Relaxed structures: amorphous Ge16Se43.7Te40.3

A learned potential made each cell by melting and quenching, and set its density. DFT then relaxed only the atoms.

A cell of the glass (Ge13Se35Te32), relaxed in r2SCAN-D3:
80
Lattice="13.9458 0 0 0 13.9458 0 0 0 13.9458" pbc="T T T"
Ge 0.03 11.348 0.604
Se 0.986 5.194 0.818
Se 5.533 6.516 0.769
Te 11.053 5.115 1.03
Se 4.763 10.235 1.125
Te 12.968 13.846 1.087
Ge 3.81 8.061 1.248
Te 4.17 2.372 1.346
Se 9.087 9.12 1.37
Te 8.457 11.585 1.436
Se 1.451 1.204 1.486
Te 5.394 13.894 1.79
Se 12.069 2.947 2.053
Te 8.612 4.343 2.079
Ge 0.446 3.283 2.163
Se 12.913 8.26 2.195
Ge 0.7 6.724 2.638
Se 1.432 11.283 2.726
Se 9.85 0.407 3.278
Se 2.775 7.625 3.344
Te 5.235 4.418 3.399
Te 7.773 7.833 3.411
Ge 12.027 13.365 3.539
Ge 13.597 10.065 3.614
Se 11.43 11.089 3.592
Se 1.287 3.747 4.349
Se 9.297 4.301 4.541
Se 13.814 5.595 4.535
Se 6.633 0.799 4.581
Se 7.447 9.972 4.792
Ge 9.99 2.037 4.982
Te 4.894 9.891 5.102
Te 2.841 12.358 5.205
Te 4.89 2.381 5.255
Se 1.426 0.633 5.487
Te 6.051 6.332 5.521
Ge 13.045 0.223 5.722
Se 12.134 2.462 5.892
Te 0.305 9.481 6.008
Se 11.948 8.403 6.244
Se 8.64 1.17 6.748
Te 7.297 4.492 7.14
Te 4.213 13.36 7.635
Se 3.22 7.063 7.704
Te 4.825 9.289 7.827
Te 10.311 11.948 7.825
Se 13.148 6.074 8.04
Te 6.492 11.972 8.032
Te 12.739 13.151 8.147
Ge 11.373 9.612 8.228
Te 2.348 3.226 8.37
Te 10.12 2.359 8.589
Te 13.776 3.896 9.202
Se 6.137 5.355 9.315
Se 9.82 8.215 9.336
Se 13.423 9.832 9.423
Ge 13.843 7.512 9.805
Te 2.632 12.389 9.817
Se 8.08 1.931 10.12
Te 2.488 7.302 10.113
Se 3.712 3.165 10.519
Ge 7.571 4.15 10.802
Te 0.142 0.903 10.895
Te 4.725 10.923 10.947
Se 9.695 5.026 11.298
Ge 10.763 8.319 11.511
Se 11.933 2.152 11.579
Te 12.334 12.27 11.782
Se 12.738 7.024 11.866
Te 10.203 0.168 11.992
Te 2.15 2.144 12.414
Te 4.471 5.36 12.55
Se 10.668 10.401 12.655
Se 6.311 3.611 12.761
Te 7.723 11.951 12.751
Te 8.98 6.98 12.889
Se 1.841 12.248 13.1
Ge 3.326 10.438 13.174
Se 5.484 13.217 13.183
Se 2.223 8.291 13.427

A cell of the glass (Ge13Se35Te33), relaxed in r2SCAN-D3:
81
Lattice="14.0106 0 0 0 14.0106 0 0 0 14.0106" pbc="T T T"
Se 8.681 2.448 0.379
Se 2.879 7.885 0.393
Te 1.891 0.393 0.549
Se 7.524 9.891 0.595
Se 2.637 3.837 1.073
Te 10.084 6.162 1.149
Te 4.923 12.612 1.713
Te 11.037 3.773 1.937
Se 12.556 0.818 2.075
Te 3.697 6.01 2.051
Ge 10.679 11.462 2.172
Te 2.188 12.18 2.247
Te 0.225 6.385 2.428
Te 8.393 12.772 2.412
Te 6.624 4.639 3.009
Te 8.103 6.931 2.954
Se 10.525 9.285 3.098
Te 12.843 12.558 3.179
Se 4.668 8.848 3.33
Se 13.082 4.353 3.535
Te 9.305 0.998 3.792
Se 5.199 1.624 3.842
Te 2.465 9.141 4.526
Te 6.521 9.752 4.857
Ge 7.213 1.726 5.15
Te 11.608 6.365 5.06
Se 3.528 5.165 5.159
Se 5.394 11.984 5.333
Se 7.638 4.075 5.356
Ge 10.846 9.814 5.405
Te 1.487 6.534 5.491
Te 3.526 0.921 5.611
Se 13.196 10.311 5.599
Se 13.036 0.355 6.015
Se 9.987 11.871 6.218
Se 10.809 4.405 6.484
Se 10.143 7.98 6.608
Ge 12.289 12.233 6.729
Se 1.987 12.258 7.07
Se 6.838 0.857 7.338
Ge 4.146 11.319 7.304
Te 3.74 3.203 7.437
Te 0.515 3.62 7.519
Te 4.175 8.745 7.668
Te 13.934 1.068 8.363
Te 8.601 2.346 8.384
Te 12.161 4.626 8.608
Se 8.021 9.264 8.765
Te 7.543 6.811 8.909
Se 12.692 12.076 9.038
Se 10.066 0.373 9.145
Ge 1.01 11.415 9.108
Se 3.437 1.356 9.328
Se 5.293 12.069 9.27
Te 1.114 8.834 9.413
Ge 5.796 9.742 9.453
Se 3.88 5.029 9.73
Ge 3.296 3.109 10.91
Te 11.301 1.185 11.205
Se 6.632 1.984 11.196
Se 9.778 4.541 11.209
Te 1.602 12.773 11.282
Ge 8.399 6.508 11.37
Te 13.419 9.25 11.534
Se 8.247 11.567 11.461
Se 1.041 3.081 11.736
Se 5.408 8.928 11.652
Se 10.116 8.06 12.031
Te 2.975 6.652 12.102
Ge 7.961 3.546 12.391
Ge 6.374 10.821 12.727
Te 4.801 2.443 12.95
Te 6.56 5.617 12.998
Ge 9.281 10.064 12.983
Te 1.295 10.579 12.979
Ge 1.488 4.859 13.227
Se 4.97 12.655 13.182
Te 9.754 0.361 13.314
Se 11.261 11.031 13.882
Se 13.448 0.295 13.966
Se 13.526 5.895 14.002

A cell of the glass (Ge13Se35Te32), relaxed in r2SCAN-D3:
80
Lattice="13.9458 0 0 0 13.9458 0 0 0 13.9458" pbc="T T T"
Te 12.205 3.157 0.016
Te 2.906 4.691 0.148
Te 0.889 7.745 0.137
Te 10.554 12.88 0.098
Ge 5.716 2.227 0.154
Se 6.024 7.944 0.531
Se 5.836 11.719 0.548
Se 7.786 1.11 0.657
Te 8.503 4.922 1.022
Se 10.045 8.831 1.028
Ge 4.039 13.128 1.176
Se 2.062 11.925 1.366
Ge 8.158 7.441 1.525
Te 5.023 4.157 1.822
Ge 6.887 13.289 1.999
Te 0.888 0.198 2.106
Te 4.886 9.178 2.45
Te 0.803 3.802 2.552
Se 4.977 0.127 3.187
Se 11.347 2.776 3.325
Te 12.249 7.159 3.325
Se 8.17 11.771 3.254
Se 11.534 13.545 3.393
Te 12.532 11.199 3.509
Se 4.099 7.173 3.745
Se 0.646 7.868 3.996
Te 7.926 8.036 4.088
Te 2.813 3.457 4.551
Te 12.636 4.632 4.609
Ge 9.503 13.179 4.612
Se 6.238 6.303 4.688
Te 1.485 13.875 4.717
Se 8.272 1.241 5.009
Ge 10.203 2.543 5.395
Se 13.923 11.794 5.504
Se 10.226 4.755 6.086
Te 5.486 2.825 6.229
Te 10.358 8.264 6.532
Te 0.411 8.604 6.464
Se 1.392 2.949 6.614
Se 9.765 11.944 6.63
Se 11.731 1.301 6.772
Te 4.803 0.16 7.109
Te 5.943 9.324 7.317
Se 3.807 10.819 7.334
Se 3.534 6.17 7.635
Te 13.395 6.301 7.575
Se 8.321 7.169 7.753
Ge 1.604 4.871 8.04
Ge 10.348 13.817 8.003
Se 1.271 13.48 8.052
Te 5.212 4.435 8.444
Se 8.274 3.04 8.69
Se 11.081 9.289 8.826
Te 7.229 10.99 9.021
Se 8.393 0.73 9.103
Ge 13.632 0.303 9.645
Se 4.688 0.536 9.613
Te 13.019 2.858 9.586
Ge 9.746 7.508 9.671
Ge 3.418 10.855 9.706
Se 11.719 12.815 9.681
Ge 2.685 13.187 9.945
Se 11.014 5.533 10.02
Se 1.766 9.186 10.267
Te 1.477 3.895 10.478
Te 8.98 4.221 10.868
Te 5.54 10.297 11.085
Se 8.413 7.945 11.599
Se 12.051 9.484 11.77
Te 0.946 13.722 11.823
Se 6.011 3.12 11.903
Te 4.638 5.376 11.969
Te 11.475 1.024 12.329
Te 3.017 8.301 12.318
Se 8.877 11.664 12.513
Ge 9.858 9.491 12.682
Se 3.862 0.867 13.476
Se 10.725 5.187 13.625
Te 13.425 10.059 13.844

A cell of the glass (Ge13Se36Te33), relaxed in r2SCAN-D3:
82
Lattice="14.0662 0 0 0 14.0662 0 0 0 14.0662" pbc="T T T"
Se 10.684 11.101 0.238
Se 6.703 10.466 0.521
Te 10.509 2.631 0.643
Ge 8.907 9.562 0.679
Se 6.319 2.842 0.781
Se 2.47 0.694 1.068
Te 12.328 0.605 1.26
Te 0.59 11.526 1.359
Te 2.25 3.183 1.55
Se 13.702 5.359 1.847
Ge 10.568 12.829 1.894
Se 8.365 13.766 1.916
Se 4.554 6.136 1.953
Ge 12.727 7.513 2.152
Se 9.01 1.856 2.582
Se 10.542 6.672 2.645
Ge 5.776 4.251 2.674
Se 3.424 9.12 2.706
Te 8.863 8.57 3.091
Te 3.733 13.88 3.116
Ge 1.326 10.027 3.335
Se 7.885 4.867 3.644
Se 11.344 11.633 3.857
Ge 3.836 7.15 3.993
Se 13.542 8.676 4.029
Te 1.226 2.872 4.234
Te 1.493 0.045 4.699
Se 4.814 3.317 4.654
Te 7.639 11.451 4.76
Te 12.519 2.799 4.875
Se 1.966 6.411 5.271
Ge 7.038 3.609 5.463
Se 1.523 11.137 5.483
Te 12.371 5.354 5.724
Se 5.448 7.177 5.768
Te 12.034 13.066 5.802
Se 8.015 1.479 5.914
Te 5.453 12.77 6.022
Te 9.917 8.416 6.315
Te 3.85 10.537 6.37
Se 7.866 9.936 6.838
Ge 3.614 6.248 6.981
Se 10.037 12.977 7.538
Se 7.512 4.658 7.553
Te 2.99 0.245 7.773
Te 1.441 2.978 7.84
Ge 8.41 2.478 8.035
Te 4.086 3.885 7.973
Te 13.826 5.313 8.141
Se 13.43 0.343 8.631
Se 10.693 2.713 8.587
Se 3.019 7.596 8.909
Te 9.915 7.586 8.927
Ge 11.086 0.41 9.062
Se 1.654 11.355 9.292
Te 5.304 10.448 9.391
Se 5.245 7.839 9.64
Se 7.25 1.179 9.657
Te 11.338 9.582 10.149
Te 3.947 0.707 10.348
Ge 0.433 13.067 10.308
Se 13.494 8.201 10.543
Te 7.723 11.066 10.464
Te 1.575 4.33 10.79
Ge 0.762 10.081 11.118
Se 10.429 13.819 11.258
Se 1.725 0.472 11.661
Te 8.734 1.63 11.708
Se 7.525 5.036 11.78
Se 13.311 11.804 11.938
Te 13.69 2.803 11.953
Te 5.058 5.537 11.997
Se 12.121 4.859 12.245
Te 2.63 9.212 12.714
Se 1.758 6.013 12.789
Te 7.039 12.273 12.828
Se 9.438 7.93 13.075
Te 4.393 3.08 13.18
Ge 13.609 6.089 13.63
Te 8.507 5.742 14.036
Se 13.02 8.352 14.031
Te 2.965 11.565 14.03

A cell of the glass (Ge13Se36Te33), relaxed in r2SCAN-D3:
82
Lattice="14.0662 0 0 0 14.0662 0 0 0 14.0662" pbc="T T T"
Te 6.019 8.724 0.419
Se 11.944 3.652 0.643
Se 0.81 1.228 0.653
Te 5.526 1.948 0.8
Se 8.137 4.219 0.8
Se 12.675 11.971 0.821
Se 9.577 0.342 1.453
Se 13.218 8.21 1.45
Se 3.818 3.659 1.642
Se 4.454 13.866 1.653
Te 2.366 10.739 1.827
Te 9.512 10.26 1.871
Te 7.947 12.522 1.881
Ge 13.937 13.592 2.021
Ge 13.581 2.634 2.057
Ge 10.194 4.282 2.096
Se 9.966 6.654 2.352
Te 6.126 7.411 2.84
Te 1.378 8.434 2.878
Te 1.037 4.519 3.056
Ge 12.038 7.353 3.263
Se 1.385 12.459 3.433
Se 12.771 0.97 3.556
Se 4.939 0.172 3.943
Te 10.11 2.878 4.291
Ge 9.966 10.195 4.413
Te 3.082 1.871 4.5
Te 4.101 8.135 4.589
Te 13.293 5.622 4.742
Te 6.318 4.241 4.796
Se 11.711 8.772 5.137
Te 4.299 10.906 5.097
Se 10.662 12.332 5.201
Se 7.891 9.742 5.573
Te 8.78 4.834 5.694
Se 5.595 2.482 6.697
Te 2.569 0.671 6.988
Se 7.361 13.373 7.008
Te 3.375 5.278 7.278
Se 10.889 1.353 7.419
Se 6.839 7.068 7.391
Ge 8.328 11.209 7.386
Se 10.722 11.469 7.397
Te 1.086 11.624 7.388
Se 0.382 1.69 7.715
Te 3.88 11.037 7.776
Te 1.687 7.742 7.914
Se 12.719 5.004 8.087
Te 12.883 13.682 8.077
Te 8.856 0.551 8.686
Te 6.976 3.078 8.661
Se 10.454 8.013 8.682
Se 5.454 5.636 8.763
Te 13.992 9.792 9.112
Ge 8.137 8.09 9.153
Ge 0.425 6.023 9.392
Se 7.375 10.343 9.372
Te 2.238 4.233 10.005
Te 11.216 4.204 9.971
Se 1.488 0.189 10.546
Ge 11.163 6.71 10.598
Se 4.324 8.201 10.707
Te 5.439 13.466 10.662
Se 7.664 6.773 11.078
Se 13.421 7.216 11.19
Te 11.571 11.058 11.166
Te 3.585 1.246 11.549
Te 2.909 10.172 11.495
Se 8.151 1.605 12.156
Se 11.877 0.83 12.294
Se 1.127 12.719 12.341
Se 1.403 3.472 12.431
Te 9.161 11.759 12.429
Se 5.235 4.923 12.562
Te 9.628 7.338 12.584
Te 5.005 11.61 12.64
Se 8.965 3.762 12.729
Ge 12.842 12.755 12.659
Ge 4.558 7.215 12.86
Ge 9.782 0.12 13.126
Ge 3.1 4.617 13.591
Se 2.42 6.857 13.799

A cell of the glass (Ge13Se35Te33), relaxed in r2SCAN-D3:
81
Lattice="14.0106 0 0 0 14.0106 0 0 0 14.0106" pbc="T T T"
Te 2.967 12.143 0.071
Te 4.964 6.259 0.248
Te 7.219 10.876 0.161
Se 13.545 0.072 0.287
Te 6.399 2.181 0.501
Ge 2.486 6.886 0.81
Te 8.867 8.678 0.766
Te 0.361 11.711 0.839
Ge 10.888 10.267 0.946
Se 12.777 8.824 0.964
Ge 3.471 3.358 1.567
Te 7.936 4.822 1.807
Te 11.56 6.754 1.81
Se 2.621 8.944 1.939
Se 1.381 5.159 2.1
Se 3.982 12.706 2.342
Se 2.083 1.451 2.399
Se 10.893 12.088 2.479
Te 6.537 0.652 2.861
Se 5.582 10.989 2.99
Te 10.047 3.686 3.143
Se 3.653 7.795 3.767
Se 13.095 1.716 3.915
Te 12.964 11.517 3.908
Ge 8.489 1.835 4.11
Te 5.788 4.227 4.349
Ge 1.365 1.711 4.634
Se 9.848 0.184 5.151
Te 1.544 7.498 5.218
Se 5.147 10.464 5.231
Se 1.649 3.917 5.549
Te 11.113 7.835 5.495
Se 1.124 9.924 5.687
Se 7.35 2.907 5.913
Te 2.002 13.547 5.938
Te 11.625 1.767 6.021
Te 6.52 12.512 6.042
Se 12.776 6.048 6.165
Se 12.123 11.896 6.286
Te 5.309 6.074 6.367
Te 7.91 6.536 7.174
Ge 11.531 9.755 7.199
Se 4.37 2.546 7.84
Ge 2.238 3.578 7.83
Ge 3.537 0.318 7.868
Te 2.526 10.454 7.864
Se 9.29 10.006 7.979
Te 12.015 4.643 8.261
Se 5.547 13.066 8.275
Te 8.633 2.145 8.704
Te 2.375 6.033 8.732
Te 9.914 12.32 8.921
Te 6.045 8.744 8.964
Se 12.946 9.128 9.014
Te 0.548 2.149 9.228
Te 7.767 4.647 9.441
Te 0.348 11.212 9.398
Te 2.227 0.115 10.108
Te 13.346 5.946 10.302
Se 4.044 4.976 10.441
Te 4.476 10.513 10.529
Se 8.045 12.819 10.545
Se 12.041 0.496 10.746
Te 10.59 2.601 10.66
Se 5.165 1.63 11.116
Se 6.822 7.645 11.116
Se 3.003 8.613 11.424
Ge 4.637 6.878 11.744
Se 11.369 6.949 11.653
Se 6.395 3.497 11.795
Se 11.009 11.277 12.655
Ge 8.716 12.464 12.797
Se 1.048 6.65 12.936
Ge 11.633 13.647 12.972
Te 5.782 13.878 12.96
Se 2.491 2.951 13.281
Se 9.005 4.645 13.382
Se 12.614 3.58 13.533
Ge 11.183 5.53 13.523
Se 9.59 0.435 13.839
Ge 0.796 4.431 13.847
